Relaxed point defects in AgAlTe2 (I-42d)

Each is one defect in a periodic cell, named by the atoms that it adds and removes. Nearby atoms may have rearranged, and its site needn't be the most stable one. Unless it was free, the lattice is the bulk crystal's, which may come from another functional.

One Ag vacancy (Ag15Al16Te32), relaxed in r2SCAN:
63
Lattice="-12.7562 0 0 -12.7562 -12.7562 0 6.3781 6.3781 12.084" pbc="T T T"
Al -9.596 -9.597 0.034
Ag -12.756 -6.378 0.016
Ag -6.378 -6.378 0
Al -3.16 -3.159 0.034
Te -23.835 -11.287 1.362
Te -1.677 -1.47 1.362
Te -17.408 -11.154 1.507
Te -14.488 -7.991 1.522
Te -8.118 -7.976 1.514
Te -17.394 -4.781 1.514
Te -11.025 -4.766 1.522
Te -8.104 -1.603 1.507
Ag -12.682 -9.651 2.936
Ag -12.83 -3.105 2.936
Ag -19.129 -9.562 3.028
Al -15.933 -6.377 3.023
Al -9.579 -6.38 3.023
Ag -6.384 -3.195 3.028
Al -9.585 0.038 2.965
Al -3.171 -0.038 2.965
Te -11.181 -7.856 4.515
Te -17.535 -7.825 4.545
Te -14.331 -4.9 4.515
Te -7.978 -4.931 4.545
Te -11.159 -1.452 4.499
Te -4.777 -1.456 4.526
Te -7.98 1.456 4.526
Te -1.597 1.452 4.499
Ag -9.556 -9.55 6.048
Al -12.756 -6.378 6.042
Ag -15.956 -3.206 6.048
Ag -9.584 -3.178 6.036
Al -6.378 0 6.042
Al 0 0 6.012
Ag -3.172 3.178 6.036
Al -6.378 -6.378 6.072
Te -14.203 -1.6 7.539
Te 1.447 1.6 7.539
Te -20.586 -7.975 7.585
Te -14.234 -7.953 7.569
Te -11.278 -4.803 7.569
Te -4.926 -4.781 7.585
Te -7.834 -1.601 7.558
Te -4.922 1.601 7.558
Ag -16.029 -6.452 9.148
Ag -9.483 -6.304 9.148
Al -12.755 -3.201 9.061
Al -6.416 -3.207 9.119
Ag -9.573 0.005 9.056
Ag -3.184 -0.005 9.056
Al -6.34 3.207 9.119
Al -0.002 3.201 9.061
Te -14.369 -4.647 10.562
Te -11.159 -1.74 10.57
Te -4.775 -1.726 10.577
Te -7.981 1.726 10.577
Te -1.597 1.74 10.57
Te 1.612 4.647 10.562
Te -7.848 -4.701 10.722
Te -4.908 4.701 10.722
Ag -12.756 -6.378 12.068
Al -9.538 -3.218 12.05
Al -3.219 3.218 12.05
